Relaxed structures from a DFT study of Mg on Si's site in SiC (P63mc)

They can include metastable forms and reference structures, such as a clean host or a free molecule. Learned potentials proposed many of the starting structures, and made any amorphous part.

A periodic cell (C48MgSi47, charge -2), relaxed in r2SCAN:
96
Lattice="0 0 10.0772 9.2335 5.3309 0 0 10.6619 0" pbc="T T T"
Si 3.079 5.332 0.002
Si 6.157 10.662 0.002
C 1.537 2.666 1.886
C 4.616 2.665 1.885
C 0 5.331 1.886
C 3.077 5.331 1.892
C 6.154 5.33 1.886
C 1.54 7.996 1.885
C 4.617 7.997 1.886
C 7.695 7.998 1.885
C 3.077 10.66 1.886
C 6.155 10.661 1.892
C 7.692 13.328 1.886
C 9.232 5.331 2.065
Si 3.071 1.773 2.512
Si 1.537 4.438 2.513
Si 4.619 4.443 2.513
Si 7.709 4.452 2.531
Si 3.074 7.11 2.512
Si 6.16 7.105 2.512
Si 9.231 7.089 2.532
Si 1.52 9.782 2.531
Si 4.612 9.774 2.513
Si 7.694 9.769 2.513
Si 6.157 12.441 2.513
Si 9.232 12.445 2.512
C 3.073 1.775 4.413
C 1.538 4.45 4.408
C 4.61 4.438 4.408
C 7.674 4.431 4.436
C -0.001 7.112 4.412
C 3.085 7.105 4.408
C 6.159 7.106 4.412
C 9.232 7.13 4.436
C 1.557 9.762 4.435
C 4.622 9.769 4.408
C 7.695 9.781 4.409
C 6.148 12.436 4.408
Si -0.001 0 5.039
Si 1.535 2.674 5.042
Si 4.612 2.663 5.039
Si 0.001 5.337 5.039
Si 3.079 5.332 5.037
Si 6.15 5.324 5.042
Si 1.548 7.995 5.042
Si 4.622 7.994 5.039
Si 7.698 8.005 5.043
Si 3.083 10.654 5.042
Si 6.156 10.662 5.037
Si 7.686 13.326 5.042
C 0 0 6.935
C 1.541 2.678 6.916
C 4.614 2.664 6.928
C 0.001 5.335 6.927
C 3.079 5.33 6.923
C 6.143 5.327 6.915
C 1.549 7.987 6.915
C 4.62 7.995 6.927
C 7.691 8.01 6.916
C 3.09 10.657 6.915
C 6.156 10.663 6.923
C 7.685 13.319 6.915
Si 1.558 0.899 7.57
Si 0 3.552 7.558
Si 3.077 3.555 7.569
Si 6.159 3.556 7.558
Si 1.543 6.22 7.569
Si 4.617 6.218 7.569
Si 7.678 6.231 7.57
Si 0.001 8.864 7.57
Si 3.076 8.886 7.558
Si 6.158 8.887 7.568
Si 4.618 11.548 7.569
Si 7.694 11.552 7.569
C 1.708 0.986 9.382
C 7.53 6.317 9.382
C 0.003 8.694 9.382
C 0 3.551 9.451
C 3.098 3.58 9.46
C 6.161 3.557 9.451
C 1.554 6.189 9.46
C 4.587 6.224 9.46
C 3.076 8.887 9.451
C 6.136 8.913 9.459
C 7.684 11.523 9.46
C 4.651 11.554 9.46
Mg 0.002 0.002 10.051
Si 1.559 2.658 10.059
Si 4.622 2.669 10.069
Si 0 5.325 10.069
Si 6.154 5.353 10.059
Si 1.523 7.982 10.058
Si 4.611 8 10.069
Si 7.674 7.99 10.058
Si 3.082 10.684 10.059
Si 7.713 13.315 10.059

A periodic cell (C48MgSi47, atomic moments summing to 1.1 μB), relaxed in r2SCAN:
96
Lattice="0 0 10.0772 9.2335 5.3309 0 0 10.6619 0" pbc="T T T"
Si 3.083 5.334 0.002
Si 6.124 5.328 0.003
Si 1.558 7.985 0.001
Si 7.695 8.021 0.002
Si 6.161 10.663 0.002
Si 7.68 13.3 0.001
C 1.543 2.67 1.883
C 4.615 2.664 1.884
C 0.001 5.333 1.883
C 3.077 5.333 1.886
C 6.147 5.329 1.891
C 1.542 7.993 1.889
C 4.619 7.996 1.883
C 7.694 8.001 1.889
C 3.083 10.663 1.883
C 6.156 10.66 1.886
C 7.689 13.321 1.891
C 9.223 5.326 2.116
Si 0.002 1.803 2.531
Si 3.075 1.776 2.516
Si 1.538 4.445 2.514
Si 4.608 4.438 2.519
Si 7.668 4.427 2.542
Si 3.082 7.105 2.519
Si 6.153 7.108 2.518
Si 1.561 9.763 2.53
Si 4.618 9.772 2.514
Si 7.694 9.779 2.519
Si 6.147 12.434 2.519
Si 9.232 12.438 2.518
C 0.001 1.784 4.436
C 3.077 1.777 4.411
C 1.538 4.447 4.406
C 4.611 4.44 4.41
C 7.686 4.437 4.442
C 3.08 7.107 4.409
C 6.156 7.106 4.412
C 1.545 9.771 4.436
C 4.62 9.77 4.406
C 7.694 9.777 4.41
C 6.15 12.436 4.41
C 9.232 12.44 4.412
Si 1.545 2.675 5.038
Si 4.614 2.664 5.039
Si 0.001 5.332 5.036
Si 3.076 5.331 5.034
Si 6.145 5.329 5.039
Si 1.543 7.991 5.037
Si 4.618 7.997 5.036
Si 7.692 8.003 5.036
Si 3.088 10.663 5.038
Si 6.155 10.661 5.034
Si 7.687 13.319 5.04
Si 0.001 0.001 5.058
C 1.541 2.678 6.914
C 4.614 2.664 6.926
C 0 5.332 6.923
C 3.076 5.333 6.918
C 6.143 5.326 6.919
C 1.546 7.992 6.918
C 4.617 7.996 6.923
C 7.694 8.006 6.918
C 3.088 10.658 6.914
C 6.156 10.66 6.918
C 7.684 13.319 6.919
C 0.009 0.005 6.961
Si 7.673 6.228 7.545
Si 9.229 14.193 7.548
Si 1.574 0.91 7.576
Si 0.005 3.554 7.552
Si 3.079 3.56 7.559
Si 6.153 3.551 7.553
Si 1.54 6.217 7.553
Si 4.61 6.221 7.555
Si 3.079 8.89 7.553
Si 6.153 8.888 7.553
Si 4.621 11.548 7.559
Si 7.692 11.543 7.556
C 1.702 0.984 9.396
C 0.009 3.552 9.448
C 1.546 6.205 9.447
C 4.593 6.231 9.449
C 7.5 6.322 9.389
C 3.08 8.893 9.448
C 6.145 8.898 9.447
C 9.224 14 9.391
C 6.157 14.215 9.449
C 3.096 3.584 9.452
C 4.651 11.549 9.452
C 7.692 11.522 9.45
Mg 0.024 10.674 10.034
Si 1.569 2.666 10.06
Si 4.617 2.665 10.072
Si 0.004 5.326 10.072
Si 4.614 8.002 10.072
Si 3.093 10.688 10.06

A periodic cell (C48MgSi47, charge +2), relaxed in r2SCAN:
96
Lattice="0 0 10.0772 9.2335 5.3309 0 0 10.6619 0" pbc="T T T"
Si 4.624 2.677 0.006
Si 0.011 5.344 0.007
Si 3.094 5.347 0.018
Si 6.135 5.334 0.014
Si 1.571 8 0.015
Si 4.629 8.009 0.007
Si 7.709 8.032 0.015
Si 6.171 10.678 0.018
Si 7.684 13.315 0.013
C 1.545 2.679 1.89
C 4.616 2.673 1.889
C 0.004 5.34 1.889
C 3.079 5.341 1.893
C 6.145 5.338 1.897
C 1.545 8 1.898
C 4.62 8.007 1.89
C 7.693 8.013 1.899
C 3.086 10.672 1.891
C 6.158 10.672 1.893
C 7.69 13.328 1.896
C 9.226 5.336 2.128
Si 0.006 1.812 2.528
Si 3.082 1.787 2.521
Si 4.61 4.446 2.528
Si 7.668 4.436 2.54
Si 1.542 4.456 2.524
Si 0.001 7.115 2.524
Si 3.088 7.114 2.529
Si 6.155 7.117 2.524
Si 1.565 9.774 2.527
Si 4.624 9.782 2.525
Si 7.697 9.792 2.528
Si 6.149 12.445 2.528
C 3.074 1.784 4.415
C 4.606 4.445 4.414
C 7.678 4.442 4.445
C 1.536 4.455 4.413
C 3.082 7.111 4.415
C 6.152 7.116 4.416
C 9.231 7.124 4.444
C 1.542 9.777 4.445
C 4.619 9.778 4.415
C 7.693 9.789 4.415
C 6.145 12.442 4.414
C 9.23 12.446 4.416
Si 1.544 2.682 5.036
Si 4.611 2.671 5.044
Si 3.073 5.338 5.04
Si 6.136 5.337 5.037
Si 9.224 5.335 5.04
Si 1.541 7.993 5.033
Si 4.614 8.004 5.041
Si 7.685 8.013 5.033
Si 3.086 10.672 5.035
Si 6.152 10.669 5.041
Si 9.232 10.669 5.041
Si 7.682 13.32 5.037
C 1.536 2.68 6.923
C 4.609 2.67 6.929
C 0 5.341 6.927
C 3.077 5.338 6.924
C 6.138 5.33 6.918
C 1.55 7.999 6.917
C 4.619 8.003 6.926
C 7.695 8.016 6.917
C 3.082 10.663 6.923
C 6.155 10.669 6.925
C 7.679 13.325 6.918
C 9.232 5.337 6.952
Si 7.66 6.238 7.546
Si 9.224 14.188 7.546
Si 1.554 0.906 7.559
Si -0.001 3.565 7.554
Si 3.075 3.565 7.563
Si 6.147 3.557 7.555
Si 1.537 6.224 7.556
Si 4.606 6.23 7.56
Si 3.079 8.891 7.555
Si 6.15 8.894 7.556
Si 7.692 11.549 7.56
Si 4.617 11.555 7.562
C 1.713 0.995 9.393
C 0.011 3.564 9.45
C 6.157 3.561 9.449
C 1.548 6.216 9.447
C 7.497 6.338 9.39
C 6.151 8.907 9.447
C 9.232 13.999 9.389
C 3.095 3.592 9.454
C 4.595 6.243 9.451
C 3.087 8.898 9.451
C 7.696 11.529 9.451
C 4.648 11.558 9.453
Mg 0.013 0.009 10.044
Si 1.57 2.689 10.075
Si 3.109 10.683 10.076

A periodic cell (C48MgSi47, charge -1, atomic moments summing to 0.6 μB), relaxed in r2SCAN:
96
Lattice="0 0 10.0772 9.2335 5.3309 0 0 10.6619 0" pbc="T T T"
Si 4.618 2.666 -0.001
Si 0.004 5.33 0
Si 3.083 5.338 0.01
Si 6.139 5.335 0
Si 1.546 7.998 0.002
Si 4.616 8.002 0
Si 7.699 8.005 0.002
Si 6.163 10.662 0.01
C 1.539 2.668 1.89
C 4.615 2.666 1.888
C 0.002 5.334 1.889
C 3.077 5.335 1.894
C 6.153 5.329 1.892
C 1.541 8.001 1.893
C 4.619 7.997 1.889
C 7.699 7.998 1.893
C 3.079 10.662 1.89
C 6.157 10.66 1.894
C 7.691 13.327 1.891
C 9.229 5.33 2.06
Si 0.004 1.76 2.536
Si 3.071 1.775 2.517
Si 1.538 4.441 2.517
Si 4.615 4.442 2.519
Si 7.707 4.45 2.535
Si 3.077 7.112 2.519
Si 6.159 7.106 2.517
Si 1.524 9.787 2.536
Si 4.613 9.775 2.517
Si 7.697 9.773 2.519
Si 6.153 12.44 2.518
Si 9.232 12.445 2.517
C 0 1.798 4.436
C 3.073 1.776 4.414
C 4.608 4.438 4.411
C 7.674 4.432 4.436
C 1.537 4.451 4.41
C 3.083 7.107 4.412
C 6.158 7.106 4.414
C 1.556 9.765 4.437
C 4.622 9.77 4.41
C 7.695 9.78 4.412
C 6.146 12.435 4.41
C 9.232 12.444 4.414
Si -0.001 0.001 5.032
Si 1.536 2.675 5.042
Si 4.61 2.662 5.041
Si 0.001 5.337 5.039
Si 3.076 5.333 5.038
Si 6.147 5.323 5.038
Si 1.546 7.997 5.04
Si 4.621 7.996 5.039
Si 7.698 8.004 5.039
Si 3.084 10.657 5.042
Si 6.155 10.661 5.038
Si 7.683 13.325 5.038
C 0.003 0.003 6.936
C 1.541 2.68 6.916
C 4.611 2.663 6.93
C -0.001 5.334 6.928
C 3.076 5.333 6.925
C 6.138 5.325 6.913
C 1.547 7.99 6.917
C 4.618 7.996 6.928
C 7.692 8.009 6.916
C 3.09 10.658 6.916
C 6.155 10.662 6.925
C 7.68 13.318 6.914
Si 7.671 6.225 7.546
Si 9.225 14.194 7.548
Si 1.563 0.904 7.569
Si 0.003 3.553 7.557
Si 3.075 3.557 7.567
Si 6.152 3.553 7.554
Si 1.539 6.222 7.564
Si 4.613 6.22 7.564
Si 3.076 8.889 7.557
Si 6.157 8.886 7.563
Si 4.617 11.547 7.567
Si 7.693 11.549 7.564
C 1.704 0.986 9.382
C 6.155 3.553 9.449
C 7.511 6.318 9.373
C 9.225 14.011 9.374
C 0.009 3.555 9.451
C 3.094 3.586 9.46
C 1.549 6.209 9.456
C 4.592 6.23 9.457
C 3.083 8.893 9.452
C 6.149 8.899 9.455
C 4.65 11.548 9.459
C 7.689 11.523 9.457
Si 1.566 2.662 10.067
Mg 0.019 10.671 10.064
Si 3.086 10.687 10.067
Si 7.692 13.309 10.076

A periodic cell (C48MgSi47, charge +1, atomic moments summing to 0.6 μB), relaxed in r2SCAN:
96
Lattice="0 0 10.0772 9.2335 5.3309 0 0 10.6619 0" pbc="T T T"
Si 1.552 2.682 0.006
Si 0.002 5.329 0.001
Si 3.082 5.328 0.008
Si 6.118 5.328 0.009
Si 1.573 7.98 0.01
Si 7.694 8.034 0.01
Si 3.109 10.672 -0.001
Si 6.165 10.668 0.005
Si 4.623 13.328 0.002
Si 7.676 13.304 0.01
C 1.545 2.67 1.893
C 4.619 2.666 1.885
C 0.004 5.332 1.885
C 3.079 5.332 1.886
C 6.15 5.333 1.892
C 1.544 7.997 1.891
C 4.619 7.998 1.882
C 7.696 8.001 1.891
C 3.085 10.665 1.888
C 6.159 10.663 1.884
C 7.695 13.323 1.893
C 0.002 0 2.117
Si 0.005 1.808 2.54
Si 1.542 4.447 2.522
Si 4.611 4.439 2.522
Si 7.667 4.428 2.539
Si 0.003 7.105 2.522
Si 3.085 7.106 2.519
Si 6.153 7.113 2.52
Si 1.568 9.764 2.541
Si 4.624 9.774 2.518
Si 7.696 9.781 2.52
Si 3.083 12.44 2.522
Si 6.151 12.436 2.522
C 0.002 1.784 4.441
C 3.078 1.776 4.414
C 1.539 4.445 4.412
C 4.614 4.439 4.411
C 7.689 4.439 4.441
C 0.002 7.109 4.413
C 3.083 7.106 4.408
C 6.157 7.108 4.411
C 1.546 9.771 4.442
C 4.622 9.772 4.407
C 7.697 9.779 4.408
C 6.154 12.439 4.411
Si 1.546 2.671 5.039
Si 0.001 5.331 5.035
Si 3.077 5.331 5.032
Si 6.143 5.332 5.035
Si 1.545 7.989 5.033
Si 4.618 7.998 5.033
Si 7.69 8.005 5.033
Si 3.09 10.662 5.036
Si 6.157 10.661 5.03
Si 4.615 13.325 5.037
Si 7.691 13.317 5.037
Si 0 0 5.055
C 1.537 2.674 6.921
C 4.613 2.663 6.924
C 0 5.332 6.921
C 3.077 5.326 6.917
C 6.139 5.323 6.915
C 1.552 7.986 6.915
C 4.619 7.994 6.919
C 7.691 8.014 6.913
C 3.088 10.655 6.916
C 6.155 10.664 6.915
C 7.683 13.32 6.919
C 9.23 5.333 6.966
Si 6.147 3.549 7.55
Si 1.539 6.212 7.548
Si 4.604 6.221 7.549
Si 7.654 6.237 7.535
Si 3.082 8.884 7.547
Si 6.149 8.891 7.547
Si 9.232 14.18 7.536
Si 0 3.557 7.551
Si 3.078 3.555 7.554
Si 4.62 11.548 7.552
Si 7.691 11.54 7.55
Si 1.567 11.559 7.553
C 0.003 3.555 9.446
C 3.087 3.566 9.448
C 6.157 3.556 9.446
C 1.542 6.201 9.441
C 4.586 6.229 9.444
C 7.482 6.338 9.377
C 0.001 8.657 9.381
C 3.079 8.891 9.442
C 6.139 8.9 9.44
C 7.694 11.527 9.445
C 1.711 11.647 9.395
C 4.644 11.552 9.445
Mg 9.226 5.34 10.039
Si 4.615 8 10.075

A periodic cell (C48MgSi47, charge +1, atomic moments summing to 1.7 μB), relaxed in r2SCAN:
96
Lattice="0 0 10.0772 9.2335 5.3309 0 0 10.6619 0" pbc="T T T"
Si 1.548 2.707 0.013
Si 4.62 2.668 0.002
Si -0.001 5.33 0
Si 3.079 5.334 0.007
Si 6.122 5.326 0.007
Si 1.567 7.973 0.011
Si 4.616 7.996 0
Si 7.688 8.031 0.01
Si 3.118 10.647 0.014
Si 6.158 10.661 0.007
Si 7.673 13.3 0.007
C 1.54 2.67 1.892
C 4.616 2.665 1.885
C 0.001 5.334 1.885
C 3.077 5.332 1.887
C 6.15 5.33 1.89
C 1.542 7.993 1.893
C 4.62 7.995 1.885
C 7.693 8.001 1.893
C 3.082 10.661 1.893
C 6.156 10.661 1.887
C 7.691 13.323 1.89
C -0.001 0 2.104
Si 3.08 1.779 2.521
Si 4.609 4.439 2.521
Si 7.668 4.428 2.539
Si 1.538 4.45 2.521
Si 3.084 7.105 2.522
Si 6.153 7.108 2.522
Si 9.232 7.136 2.539
Si 1.562 9.759 2.539
Si 4.622 9.769 2.521
Si 7.694 9.781 2.522
Si 6.149 12.435 2.521
Si 9.232 12.437 2.522
C 0 1.784 4.439
C 3.077 1.777 4.412
C 1.538 4.448 4.41
C 4.612 4.441 4.41
C 7.687 4.438 4.439
C -0.001 7.109 4.414
C 3.081 7.108 4.411
C 6.156 7.107 4.413
C 1.544 9.771 4.44
C 4.62 9.77 4.41
C 7.696 9.777 4.411
C 6.151 12.435 4.41
Si 1.545 2.675 5.032
Si 4.617 2.666 5.035
Si 0 5.333 5.036
Si 3.078 5.333 5.033
Si 6.144 5.331 5.036
Si 9.232 5.331 5.048
Si 1.543 7.989 5.035
Si 4.619 7.995 5.036
Si 7.69 8.004 5.036
Si 3.089 10.662 5.032
Si 6.157 10.661 5.033
Si 7.688 13.318 5.035
C 1.541 2.68 6.916
C 4.615 2.665 6.923
C -0.001 5.332 6.924
C 3.076 5.332 6.918
C 6.142 5.326 6.918
C 1.549 7.99 6.918
C 4.617 7.996 6.924
C 7.694 8.009 6.918
C 3.09 10.657 6.916
C 6.155 10.661 6.918
C 7.684 13.318 6.918
C -0.001 0 6.964
Si 1.567 0.905 7.524
Si 0.001 3.558 7.549
Si 3.084 3.561 7.549
Si 6.153 3.552 7.549
Si 1.54 6.215 7.55
Si 7.665 6.236 7.536
Si 3.081 8.884 7.549
Si 4.625 11.552 7.549
Si 9.232 14.183 7.535
Si 4.608 6.222 7.552
Si 6.151 8.889 7.55
Si 7.692 11.542 7.552
C 1.746 1.007 9.378
C 0 3.555 9.447
C 3.092 3.567 9.444
C 6.158 3.555 9.447
C 1.543 6.2 9.445
C 4.591 6.226 9.447
C 7.503 6.335 9.384
C 0.004 8.659 9.383
C 3.079 8.883 9.447
C 6.14 8.9 9.445
C 7.687 11.523 9.447
C 4.632 11.556 9.444
Mg 9.232 5.33 10.036

A periodic cell (C48MgSi47, charge -2), relaxed in r2SCAN:
96
Lattice="0 0 10.0772 9.2335 5.3309 0 0 10.6619 0" pbc="T T T"
Si 1.559 2.677 0.017
Si 4.622 2.674 0.006
Si -0.001 5.32 0.007
Si 3.087 5.33 0.006
Si 6.166 5.337 0.007
Si 1.534 7.987 0.006
Si 4.612 8.005 0.006
Si 7.674 8.008 0.017
Si 0.001 10.638 0.017
Si 3.068 10.667 0.007
Si 6.145 10.662 0.006
Si 7.7 13.319 0.006
C 1.69 2.752 1.829
C 7.542 8.084 1.828
C 0 10.486 1.829
C 6.162 5.335 1.891
C 3.096 5.353 1.891
C 1.548 7.964 1.891
C 4.585 8.003 1.891
C 3.07 10.664 1.89
C 6.132 10.686 1.892
C 9.231 10.653 1.89
C 4.646 13.332 1.891
C 7.684 13.298 1.891
Si 3.078 1.802 2.502
Si 1.56 4.429 2.502
Si 4.623 4.446 2.511
Si 3.076 7.106 2.514
Si 6.152 7.133 2.502
Mg 9.231 7.107 2.525
Si 1.515 9.756 2.502
Si 4.604 9.778 2.511
Si 7.668 9.761 2.502
Si 6.153 12.438 2.514
Si 9.231 12.426 2.511
Si 7.715 15.089 2.502
C 3.077 1.78 4.411
C 1.542 4.44 4.411
C 4.617 4.443 4.411
C -0.001 7.105 4.411
C 3.078 7.108 4.411
C 6.155 7.112 4.411
C 1.535 9.77 4.411
C 4.614 9.774 4.411
C 7.69 9.771 4.411
C 6.155 12.438 4.411
C 7.697 15.102 4.411
C -0.001 1.776 4.604
Si 4.614 2.664 5.03
Si 0 5.322 5.026
Si 3.075 5.329 5.03
Si 6.163 5.335 5.026
Si 1.539 7.998 5.029
Si 4.619 7.995 5.03
Si 3.07 10.665 5.026
Si 6.158 10.661 5.029
Si 7.695 13.33 5.03
Si 0 0.019 5.054
Si 1.522 2.655 5.054
Si 7.711 7.987 5.054
C 0 5.327 6.921
C 3.084 5.335 6.919
C 6.159 5.333 6.921
C 1.54 7.988 6.918
C 4.61 7.999 6.919
C 3.074 10.663 6.921
C 6.15 10.666 6.919
C 4.624 13.33 6.919
C 7.694 13.32 6.919
C 1.56 2.677 6.952
C 7.673 8.009 6.952
C 0 10.637 6.952
Si 1.535 0.891 7.568
Si 0.001 3.548 7.568
Si 3.092 3.561 7.561
Si 1.541 6.213 7.555
Si 4.622 6.223 7.555
Si 7.701 6.223 7.567
Si 0.001 8.869 7.561
Si 3.073 8.886 7.555
Si 6.143 8.893 7.561
Si 7.694 11.545 7.555
Si 4.613 11.554 7.555
Si 6.162 14.217 7.555
C 3.103 3.568 9.433
C 1.543 6.211 9.45
C 0.002 8.858 9.432
C 3.071 8.886 9.45
C 6.133 8.899 9.432
C 7.692 11.543 9.45
C 4.612 11.557 9.45
C 6.166 14.218 9.45
C 1.538 0.89 9.456
C 0.001 3.552 9.457
C 4.623 6.227 9.45
C 7.699 6.221 9.456

A periodic cell (C48MgSi47, atomic moments summing to 1.1 μB), relaxed in r2SCAN:
96
Lattice="0 0 10.0772 9.2335 5.3309 0 0 10.6619 0" pbc="T T T"
Si 1.57 2.684 0.008
Si 0.006 5.327 0.001
Si 6.155 5.33 0.001
Si 3.077 10.668 0
Si 7.695 13.318 -0.001
C 1.672 2.743 1.826
C 7.497 8.099 1.818
C 9.223 15.772 1.82
C 0.006 5.325 1.888
C 6.155 5.33 1.89
C 3.092 5.356 1.884
C 1.542 7.979 1.884
C 4.59 8.012 1.885
C 3.075 10.671 1.887
C 6.14 10.674 1.883
C 4.645 13.327 1.884
C 7.694 13.297 1.885
Mg 0.011 1.784 2.518
Si 3.082 1.806 2.498
Si 1.566 4.432 2.498
Si 4.614 4.441 2.514
Si 0.003 7.097 2.519
Si 3.08 7.108 2.521
Si 6.119 7.105 2.526
Si 1.556 9.759 2.526
Si 4.608 9.781 2.519
Si 7.69 9.796 2.525
Si 6.158 12.44 2.521
Si 7.675 15.073 2.526
C 3.079 1.779 4.404
C 1.542 4.442 4.404
C 4.615 4.441 4.409
C 0.001 7.104 4.413
C 3.075 7.11 4.41
C 6.144 7.106 4.418
C 1.537 9.772 4.418
C 4.615 9.775 4.413
C 7.693 9.772 4.418
C 6.157 12.435 4.411
C 7.688 15.094 4.418
C 9.214 7.096 4.629
Si 1.548 2.67 5.04
Si 0.006 5.326 5.035
Si 3.077 5.332 5.031
Si 6.151 5.327 5.041
Si 1.538 7.994 5.038
Si 4.609 8 5.04
Si 3.077 10.669 5.034
Si 6.154 10.662 5.038
Si 4.617 13.325 5.031
Si 7.695 13.318 5.04
Si 7.675 7.999 5.06
Si 9.227 15.974 5.061
C 1.547 2.67 6.939
C 0.003 5.328 6.924
C 3.083 5.335 6.916
C 6.156 5.33 6.928
C 1.541 7.992 6.924
C 4.611 8 6.925
C 3.077 10.666 6.923
C 6.153 10.665 6.924
C 4.623 13.328 6.915
C 7.696 13.32 6.925
C 7.682 8.003 6.955
C 0 10.647 6.955
Si 3.094 3.562 7.549
Si 1.542 0.891 7.563
Si 0.004 3.555 7.563
Si 1.544 6.216 7.554
Si 4.618 6.223 7.556
Si 7.693 6.217 7.564
Si 0.002 8.87 7.558
Si 3.075 8.889 7.555
Si 6.144 8.893 7.558
Si 7.697 11.545 7.556
Si 4.616 11.555 7.554
Si 6.16 14.213 7.556
C 3.102 3.567 9.422
C 1.545 6.215 9.449
C 0.003 8.863 9.445
C 3.074 8.891 9.45
C 6.138 8.898 9.445
C 4.616 11.557 9.448
C 1.544 0.896 9.455
C 0.009 3.554 9.455
C 4.623 6.227 9.451
C 7.694 6.219 9.458
C 7.699 11.543 9.45
C 6.166 14.216 9.451
Si 4.621 2.673 10.075
Si 3.087 5.331 10.075
Si 1.544 7.989 10.074
Si 4.609 8 10.076
Si 7.691 8.005 10.053
Si 0.006 10.655 10.054
Si 6.152 10.67 10.073

A periodic cell (C48MgSi47, charge +2), relaxed in r2SCAN:
96
Lattice="0 0 10.0772 9.2335 5.3309 0 0 10.6619 0" pbc="T T T"
Si 0.008 5.345 0.003
Si 3.09 5.347 -0.001
Si 6.16 5.34 0.005
Si 1.55 8.004 0.001
Si 4.618 8.005 0.004
Si 3.085 10.673 0.004
Si 6.16 10.679 0
Si 7.694 13.334 0.005
C 1.69 2.767 1.82
C 7.498 8.11 1.817
C 9.222 15.78 1.823
C 4.625 2.67 1.882
C -0.001 5.34 1.889
C 6.149 5.334 1.893
C 3.084 5.354 1.883
C 1.535 7.985 1.885
C 4.586 8.011 1.887
C 3.074 10.669 1.892
C 6.135 10.678 1.885
C 7.68 13.303 1.888
Mg 0.011 1.789 2.531
Si 3.088 1.791 2.522
Si 4.616 4.449 2.528
Si 1.554 4.462 2.521
Si 3.078 7.117 2.536
Si 6.128 7.112 2.531
Si 1.555 9.77 2.536
Si 4.613 9.778 2.529
Si 7.695 9.804 2.533
Si 6.153 12.446 2.537
Si 9.23 12.447 2.53
Si 7.678 15.086 2.534
C 3.078 1.783 4.415
C 4.614 4.449 4.415
C 7.689 4.442 4.423
C 1.539 4.455 4.415
C 3.076 7.115 4.417
C 6.145 7.116 4.421
C 1.538 9.774 4.424
C 4.613 9.781 4.419
C 7.688 9.787 4.422
C 6.151 12.446 4.417
C 9.231 12.445 4.418
C 9.224 7.11 4.654
Si 1.557 2.687 5.05
Si 4.614 2.672 5.042
Si 0.001 5.339 5.043
Si 3.077 5.34 5.043
Si 6.148 5.335 5.045
Si 1.536 7.998 5.044
Si 4.608 8.005 5.045
Si 3.076 10.671 5.045
Si 6.147 10.672 5.045
Si 7.69 13.327 5.044
Si 7.669 8.015 5.054
Si 9.228 15.977 5.059
C 4.625 2.674 6.921
C 0.002 5.339 6.929
C 3.082 5.346 6.921
C 6.157 5.339 6.927
C 1.542 7.999 6.929
C 4.61 8.006 6.928
C 3.078 10.671 6.93
C 6.153 10.675 6.929
C 7.693 13.328 6.927
C 1.55 2.679 6.951
C 7.688 8.012 6.958
C 0.004 10.656 6.962
Si 1.545 0.897 7.561
Si 0.005 3.568 7.558
Si 3.103 3.576 7.551
Si 6.158 3.561 7.558
Si 1.542 6.225 7.558
Si 4.618 6.229 7.558
Si 7.69 6.223 7.559
Si -0.001 8.874 7.553
Si 3.074 8.894 7.56
Si 6.139 8.902 7.55
Si 4.615 11.561 7.558
Si 7.695 11.556 7.558
C 3.11 3.582 9.421
C 0.002 8.873 9.446
C 6.143 8.903 9.443
C 1.546 0.903 9.457
C 0.01 3.566 9.455
C 6.164 3.565 9.451
C 1.544 6.226 9.451
C 4.627 6.234 9.45
C 7.698 6.227 9.453
C 3.079 8.897 9.453
C 4.617 11.562 9.451
C 7.698 11.556 9.452
Si 0.01 0.005 10.059
Si 1.574 2.693 10.067
Si 4.627 2.678 10.076
Si 7.699 8.012 10.056

A periodic cell (C48MgSi47, charge -1, atomic moments summing to 0.6 μB), relaxed in r2SCAN:
96
Lattice="0 0 10.0772 9.2335 5.3309 0 0 10.6619 0" pbc="T T T"
Si 1.565 2.679 0.011
Si 4.622 2.672 0.003
Si 0.003 5.323 0.004
Si 3.088 5.332 0.003
Si 6.161 5.333 0.001
Si 1.538 7.992 0.001
Si 4.612 8.002 0.002
Si 3.072 10.667 0.004
Si 6.151 10.663 0.001
Si 7.698 13.319 0.002
C 1.683 2.75 1.827
C 7.511 8.085 1.809
C 9.217 15.799 1.81
C 0.004 5.325 1.89
C 6.153 5.328 1.888
C 3.092 5.357 1.889
C 1.54 7.982 1.888
C 4.587 8.006 1.888
C 3.073 10.668 1.889
C 6.141 10.671 1.888
C 4.643 13.325 1.889
C 7.686 13.295 1.888
Mg 0.01 1.78 2.533
Si 3.079 1.803 2.508
Si 1.564 4.431 2.508
Si 4.617 4.442 2.517
Si -0.001 7.1 2.518
Si 3.077 7.11 2.522
Si 6.134 7.112 2.518
Si 1.533 9.771 2.518
Si 4.608 9.777 2.519
Si 7.691 9.775 2.521
Si 6.157 12.436 2.522
Si 7.693 15.082 2.514
C 3.076 1.781 4.412
C 1.542 4.44 4.412
C 4.617 4.442 4.411
C 0 7.105 4.413
C 3.076 7.109 4.412
C 6.153 7.11 4.415
C 1.534 9.774 4.415
C 4.614 9.775 4.414
C 7.693 9.77 4.416
C 6.155 12.437 4.413
C 7.695 15.101 4.413
C 9.229 7.108 4.596
Si 4.613 2.663 5.033
Si 0.004 5.324 5.032
Si 3.075 5.329 5.033
Si 6.159 5.332 5.031
Si 1.538 7.999 5.034
Si 4.616 7.997 5.035
Si 3.072 10.669 5.032
Si 6.156 10.66 5.035
Si 7.695 13.327 5.034
Si 1.523 2.657 5.056
Si 9.23 5.349 5.057
Si 7.708 7.986 5.06
C 0.001 5.327 6.923
C 3.083 5.335 6.92
C 6.158 5.331 6.921
C 1.541 7.99 6.921
C 4.61 7.999 6.921
C 3.076 10.664 6.923
C 6.151 10.666 6.922
C 4.624 13.329 6.92
C 7.694 13.32 6.92
C 1.56 2.677 6.951
C 7.675 8.008 6.953
C 0.001 10.639 6.951
Si 1.537 0.893 7.564
Si 0.004 3.55 7.563
Si 3.093 3.562 7.559
Si 1.542 6.215 7.555
Si 4.62 6.222 7.554
Si 7.698 6.22 7.558
Si 0.001 8.869 7.555
Si 3.074 8.887 7.554
Si 6.144 8.892 7.556
Si 7.695 11.545 7.554
Si 4.614 11.554 7.555
Si 6.161 14.216 7.554
C 3.104 3.568 9.432
C 4.624 6.227 9.449
C 7.696 6.218 9.449
C 0.002 8.856 9.431
C 3.073 8.888 9.45
C 6.134 8.899 9.434
C 7.695 11.543 9.45
C 6.166 14.216 9.449
C 1.541 0.891 9.454
C 0.005 3.553 9.454
C 1.544 6.214 9.451
C 4.616 11.555 9.451
Si 7.683 8.003 10.061
Si 0.002 10.643 10.065
